Relaxed structures: Im-3m Nb(100) on I41/a SrWO4(001)

5 cells of Nb(100) on 2 of SrWO4(001), with [012] along [110]; the film is strained by +3.8% and +3.8% in the plane and −3.8% along its normal. The learned potential PET-MAD placed the film on the substrate, for up to three pairs of terminations. DFT then relaxed up to 6 Å on each side of the interface, with the rest of the substrate held and the rest of the film rigid, and the same atoms of each slab alone.

The interface (Nb35O56Sr14W14), relaxed in r2SCAN+rVV10:
119
Lattice="5.4062 5.4062 0 -5.4062 5.4062 0 0 0 44.8" pbc="T T F"
O 0.85 4.234 6.949
O 0.85 9.64 6.949
O -0.857 1.18 6.95
O -0.857 6.586 6.95
Sr 2.697 2.704 7.901
W -0.005 5.408 7.949
W 5.401 5.408 7.949
Sr 2.697 8.11 7.901
O -1.295 4.533 8.866
O 4.111 4.533 8.866
O -4.118 6.281 8.868
O 1.288 6.281 8.868
O -1.272 1.89 9.855
O 1.267 3.517 9.856
O -1.272 7.296 9.855
O 1.267 8.923 9.856
W -0.002 2.703 10.818
Sr -2.705 5.406 10.829
Sr 2.701 5.406 10.829
W -0.002 8.109 10.818
O 0.777 1.449 11.816
O -0.78 3.958 11.817
O 0.777 6.856 11.816
O -0.779 9.364 11.817
O -3.48 3.975 12.816
O 1.926 3.975 12.816
O -1.926 6.837 12.816
O 3.48 6.837 12.816
Sr 0 0 13.805
W -2.703 2.703 13.805
W 2.703 2.703 13.805
Sr 0 5.406 13.805
O 1.431 1.926 14.793
O -1.431 3.48 14.793
O 1.431 7.332 14.793
O -1.431 8.886 14.793
O -3.975 4.629 15.777
O 1.431 4.629 15.777
O -1.431 6.183 15.777
O 3.975 6.183 15.777
Sr 0 2.703 16.765
W -2.703 5.406 16.765
W 2.703 5.406 16.765
Sr 0 8.109 16.765
O -1.926 4.134 17.754
O 3.48 4.134 17.754
O -3.48 6.678 17.754
O 1.926 6.678 17.754
O -0.777 1.272 18.738
O 0.777 4.134 18.738
O -0.777 6.679 18.738
O 0.777 9.54 18.738
W 0 0 19.726
Sr -2.703 2.703 19.726
Sr 2.703 2.703 19.726
W 0 5.406 19.726
O -1.272 4.629 20.715
O 4.134 4.629 20.715
O -4.134 6.183 20.715
O 1.272 6.183 20.715
O 1.228 3.534 21.587
O -1.297 1.912 21.7
O 1.252 8.885 21.68
O -1.211 7.378 21.998
W -0.002 2.742 22.608
Sr -2.708 5.376 22.616
Sr 2.585 5.38 22.812
W 0.059 8.291 22.87
O 0.951 1.569 23.545
O -0.699 4.067 23.588
O -0.839 9.626 23.594
O 0.738 6.956 23.987
O -3.795 3.872 24.355
O 3.55 6.982 24.579
O 2.066 4.463 25.214
W 2.201 7.823 25.381
Sr 0.224 0.327 25.52
Sr -0.34 5.053 25.844
O 0.792 2.486 26.505
O -2.358 3.538 26.553
W 2.583 3.468 26.641
O 1.367 6.788 26.635
O -2.045 6.963 26.64
O -0.899 9.343 26.609
Nb 0.466 2.479 28.44
Nb 1.746 5.642 28.388
Nb -0.745 9.829 28.523
Nb -2.675 3.506 28.629
Nb -1.838 6.71 28.57
Nb 2.594 3.441 30.002
Nb -0.599 4.598 29.962
Nb -3.942 5.608 29.973
Nb 3.69 6.708 29.991
Nb 0.472 7.761 30.046
Nb 0.445 2.387 31.578
Nb -2.799 3.473 31.613
Nb 1.518 5.632 31.597
Nb -1.724 6.694 31.6
Nb -0.637 9.957 31.593
Nb 2.599 3.466 33.149
Nb -0.645 4.548 33.149
Nb -3.889 5.629 33.149
Nb 3.68 6.71 33.149
Nb 0.436 7.791 33.149
Nb 0.437 2.386 34.746
Nb -2.806 3.467 34.746
Nb 1.519 5.63 34.746
Nb -1.725 6.711 34.746
Nb -0.644 9.955 34.746
Nb 2.597 3.463 36.375
Nb -0.647 4.544 36.375
Nb -3.891 5.626 36.375
Nb 3.678 6.707 36.375
Nb 0.434 7.788 36.375
Nb 0.432 2.376 37.745
Nb -2.811 3.457 37.745
Nb 1.514 5.619 37.745
Nb -1.73 6.701 37.745
Nb -0.649 9.944 37.745

The strained slab of Im-3m Nb(100) alone (Nb35), relaxed in r2SCAN+rVV10:
35
Lattice="5.4062 5.4062 0 -5.4062 5.4062 0 0 0 22.4" pbc="T T F"
Nb 0.43 2.366 6.665
Nb -2.814 3.447 6.665
Nb 1.511 5.61 6.664
Nb -1.733 6.691 6.665
Nb -0.651 9.935 6.665
Nb 2.593 3.447 8.015
Nb -0.651 4.528 8.015
Nb -3.895 5.61 8.015
Nb 3.674 6.691 8.015
Nb 0.43 7.772 8.015
Nb 0.43 2.366 9.634
Nb -2.813 3.448 9.634
Nb 1.512 5.61 9.634
Nb -1.732 6.691 9.634
Nb -0.651 9.935 9.634
Nb 2.593 3.448 11.197
Nb -0.651 4.53 11.197
Nb -3.894 5.611 11.197
Nb 3.674 6.692 11.197
Nb 0.431 7.773 11.197
Nb 0.432 2.368 12.794
Nb -2.812 3.449 12.794
Nb 1.513 5.612 12.794
Nb -1.73 6.693 12.794
Nb -0.649 9.937 12.794
Nb 2.591 3.445 14.424
Nb -0.653 4.527 14.424
Nb -3.896 5.608 14.424
Nb 3.673 6.689 14.424
Nb 0.429 7.77 14.424
Nb 0.427 2.358 15.794
Nb -2.817 3.439 15.794
Nb 1.508 5.602 15.794
Nb -1.736 6.683 15.794
Nb -0.654 9.926 15.794
